Relaxed structures: Li5AgO4

In Li5AgO4, every O atom was replaced by S or Se. Each began in the structure of Li5AgO4, and the atoms and the lattice relaxed within its symmetry.

Li5AgO4 (C2/m), relaxed in PBEsol+D3 (GPAW):
{"group": "C2/m", "cell": {"a": 4.69, "b": 9.436, "c": 4.683, "beta": 103.28}, "sites": [["Ag", "2d", 0, 0.5, 0.5], ["Li", "2a", 0, 0, 0], ["Li", "4g", 0, 0.2839, 0], ["Li", "4h", 0, 0.2079, 0.5], ["O", "8j", 0.2437, 0.3538, 0.7491]]}

Li5AgS4 (C2/m), relaxed in PBEsol (VASP):
{"group": "C2/m", "cell": {"a": 5.737, "b": 11.643, "c": 5.745, "beta": 103.13}, "sites": [["Ag", "2d", 0, 0.5, 0.5], ["Li", "2a", 0, 0, 0], ["Li", "4g", 0, 0.2891, 0], ["Li", "4h", 0, 0.2138, 0.5], ["S", "8j", 0.241, 0.3597, 0.7456]]}

Li5AgSe4 (C2/m), relaxed in PBEsol (VASP):
{"group": "C2/m", "cell": {"a": 6.012, "b": 12.308, "c": 6.041, "beta": 103.01}, "sites": [["Ag", "2d", 0, 0.5, 0.5], ["Li", "2a", 0, 0, 0], ["Li", "4g", 0, 0.2933, 0], ["Li", "4h", 0, 0.2157, 0.5], ["Se", "8j", 0.245, 0.3604, 0.7471]]}

Li5AgSe4 (C2/m), relaxed in PBEsol+D3 (GPAW):
{"group": "C2/m", "cell": {"a": 5.941, "b": 12.285, "c": 5.986, "beta": 102.79}, "sites": [["Ag", "2d", 0, 0.5, 0.5], ["Li", "2a", 0, 0, 0], ["Li", "4g", 0, 0.2943, 0], ["Li", "4h", 0, 0.2143, 0.5], ["Se", "8j", 0.2465, 0.3606, 0.7475]]}
